Relaxed point defects in Rb2Cu2HfSe4 (P42/mcm)

Each is one defect in a periodic cell, named by the atoms that it adds and removes. Nearby atoms may have rearranged, and its site needn't be the most stable one. Unless it was free, the lattice is the bulk crystal's, which may come from another functional.

One interstitial H atom (Cu16HHf8Rb16Se32, charge +1), loosely relaxed in r2SCAN:
73
Lattice="11.7766 0 0 0 11.7766 0 0 0 13.9912" pbc="T T T"
Se 1.6 1.476 2.105
Se 7.382 1.479 2.09
Se 4.418 4.402 2.089
Se 10.299 4.42 2.11
Se 1.489 7.374 2.08
Se 7.379 7.358 2.108
Se 4.428 10.301 2.084
Se 10.385 10.348 2.076
H 1.484 2.671 3.124
Cu 2.949 5.888 3.449
Cu 8.847 11.774 3.446
Cu 5.895 2.938 3.477
Hf 0.01 5.919 3.466
Hf 5.896 5.878 3.482
Cu 8.839 5.898 3.51
Cu 0.029 8.836 3.48
Cu 5.897 8.827 3.476
Cu 2.982 11.688 3.521
Hf 0.021 11.759 3.536
Hf 5.914 11.771 3.473
Cu 11.554 3.055 3.695
Se 4.425 1.441 4.874
Se 10.305 1.412 4.922
Se 1.459 4.412 4.884
Se 7.364 4.41 4.879
Se 4.412 7.345 4.86
Se 10.333 7.375 4.874
Se 1.477 10.29 4.902
Se 7.394 10.302 4.85
Rb 7.392 1.512 7.018
Rb 4.405 4.369 7.006
Rb 10.254 4.39 7.037
Rb 1.543 7.396 7.027
Rb 7.408 7.397 6.986
Rb 4.413 10.248 7.005
Rb 1.55 1.503 7.069
Rb 10.266 10.237 7.056
Se 4.427 1.463 9.103
Se 10.333 1.466 9.1
Se 1.481 4.407 9.091
Se 7.376 4.415 9.088
Se 4.439 7.356 9.08
Se 10.323 7.352 9.086
Se 1.492 10.31 9.108
Se 7.373 10.304 9.084
Cu 2.96 -0.001 10.516
Cu 0.016 2.94 10.509
Cu 5.904 2.943 10.478
Hf 0.014 5.884 10.477
Cu 2.959 5.887 10.466
Hf 5.906 5.889 10.475
Cu 8.847 5.886 10.478
Cu 0.013 8.829 10.477
Cu 5.905 8.83 10.475
Hf 0.016 11.773 10.501
Hf 5.907 11.772 10.481
Cu 8.848 11.772 10.475
Se 1.482 1.461 11.917
Se 7.385 1.472 11.859
Se 4.431 4.417 11.859
Se 10.319 4.421 11.877
Se 1.493 7.356 11.857
Se 7.38 7.361 11.863
Se 4.445 10.297 11.877
Se 10.312 10.294 11.872
Rb 4.469 1.521 13.909
Rb 10.238 1.533 13.924
Rb 1.547 4.422 13.899
Rb 10.262 7.4 13.942
Rb 1.562 10.189 13.89
Rb 7.405 4.387 13.953
Rb 4.419 7.389 13.958
Rb 7.419 10.251 13.959

One interstitial H atom (Cu16HHf8Rb16Se32, charge -1), loosely relaxed in r2SCAN:
73
Lattice="11.7766 0 0 0 11.7766 0 0 0 13.9912" pbc="T T T"
Rb 4.374 1.504 0.003
Rb 10.28 1.499 0.025
Rb 7.448 4.348 0.036
Rb 1.529 4.36 0.018
Rb 1.459 10.293 0.028
Rb 7.437 10.265 0.046
Rb 10.289 7.434 0.05
Se 1.506 1.396 1.877
Se 4.418 10.284 2.044
Se 7.332 1.457 2.087
Se 4.445 4.465 2.063
Se 7.418 7.345 2.08
Se 1.474 7.466 2.058
Se 10.35 10.455 2.084
Se 10.439 4.331 2.245
Cu 3.016 6.051 3.407
Cu 5.886 8.824 3.444
Cu 2.914 11.772 3.362
Cu 5.88 2.942 3.46
Cu 0.518 3.102 3.496
Hf 5.926 5.901 3.473
Cu 8.894 5.874 3.503
Hf 0.076 5.974 3.502
Cu 11.77 8.992 3.452
Cu 8.777 11.672 3.511
Hf 5.856 11.761 3.475
Hf 11.722 0.287 3.672
H 0.695 1.88 4.549
Se 4.376 1.481 4.832
Se 7.365 4.415 4.87
Se 1.657 4.671 4.928
Se 4.473 7.39 4.871
Se 10.33 7.41 4.868
Se 7.257 10.241 4.878
Se 1.44 10.418 4.884
Se 9.903 1.148 5.204
Rb 10.304 4.239 6.824
Rb 1.481 1.521 7.036
Rb 7.237 1.493 7.046
Rb 4.411 4.358 6.986
Rb 7.426 7.373 6.976
Rb 1.504 7.475 6.994
Rb 10.225 10.165 7.048
Rb 4.331 10.277 6.954
Se 4.397 1.452 9.118
Se 10.283 1.469 9.136
Se 1.459 4.407 9.086
Se 7.366 4.399 9.108
Se 4.429 7.335 9.082
Se 10.297 7.315 9.095
Se 1.454 10.294 9.102
Se 7.331 10.289 9.106
Cu 5.886 2.925 10.499
Cu 11.767 2.933 10.504
Cu 2.943 5.874 10.474
Hf 5.89 5.87 10.492
Cu 8.831 5.868 10.512
Hf 11.772 5.865 10.491
Cu 5.879 8.811 10.497
Cu 11.768 8.808 10.488
Cu 2.932 11.751 10.498
Hf 5.869 11.753 10.506
Cu 8.817 11.762 10.503
Hf 11.758 11.763 10.496
Se 7.344 1.449 11.892
Se 1.467 1.458 11.86
Se 4.411 4.402 11.873
Se 10.308 4.41 11.91
Se 1.474 7.343 11.867
Se 7.354 7.34 11.891
Se 4.399 10.274 11.883
Se 10.288 10.273 11.87
Rb 4.379 7.407 13.982

One interstitial H atom (Cu16HHf8Rb16Se32, atomic moments summing to 0.7 μB), loosely relaxed in r2SCAN:
73
Lattice="11.7766 0 0 0 11.7766 0 0 0 13.9912" pbc="T T T"
Rb 7.422 4.366 0.007
Rb 10.284 7.416 0.012
Rb 7.412 10.257 0.007
Se 1.475 1.413 1.929
Se 7.341 1.456 2.085
Se 4.438 4.45 2.077
Se 1.489 7.438 2.097
Se 7.411 7.357 2.097
Se 4.412 10.3 2.067
Se 10.343 10.398 2.105
Se 10.438 4.359 2.206
Cu 2.925 0.012 3.397
Cu 2.995 5.977 3.448
Hf 5.858 -0.001 3.48
Cu 5.886 2.946 3.464
Cu 0.364 3.031 3.479
Hf 5.922 5.897 3.48
Cu 8.879 5.882 3.515
Hf 0.058 5.972 3.522
Cu 5.887 8.828 3.457
Cu 0.006 8.936 3.476
Cu 8.768 11.677 3.492
Hf 11.744 0.166 3.601
H 0.64 1.855 4.48
Se 4.381 1.489 4.84
Se 7.379 4.411 4.865
Se 1.577 4.584 4.94
Se 4.457 7.374 4.876
Se 10.322 7.409 4.881
Se 7.289 10.277 4.885
Se 1.462 10.387 4.879
Se 9.988 1.269 5.051
Rb 10.265 4.321 6.95
Rb 7.296 1.503 7.049
Rb 4.406 4.369 6.995
Rb 7.414 7.391 6.994
Rb 1.52 7.455 7.021
Rb 10.239 10.223 7.043
Rb 4.357 10.273 6.979
Rb 1.511 1.514 7.06
Se 4.407 1.458 9.112
Se 10.297 1.467 9.127
Se 1.463 4.407 9.098
Se 7.364 4.404 9.105
Se 4.424 7.343 9.088
Se 10.301 7.33 9.098
Se 1.461 10.298 9.107
Se 7.344 10.292 9.104
Cu 5.889 2.93 10.498
Cu 11.772 2.936 10.512
Cu 2.944 5.877 10.479
Hf 5.89 5.877 10.49
Cu 8.832 5.871 10.508
Hf 11.774 5.875 10.495
Cu 5.881 8.816 10.496
Cu 11.766 8.815 10.489
Cu 2.938 11.76 10.503
Hf 5.878 11.76 10.499
Cu 8.823 11.761 10.501
Hf 11.767 11.765 10.503
Se 1.472 1.461 11.88
Se 7.353 1.456 11.885
Se 4.415 4.405 11.873
Se 10.307 4.413 11.904
Se 7.359 7.347 11.885
Se 1.476 7.352 11.871
Se 4.408 10.284 11.883
Se 10.294 10.281 11.88
Rb 4.39 1.513 13.973
Rb 10.25 1.505 13.975
Rb 1.544 4.391 13.967
Rb 4.39 7.407 13.978
Rb 1.493 10.263 13.984
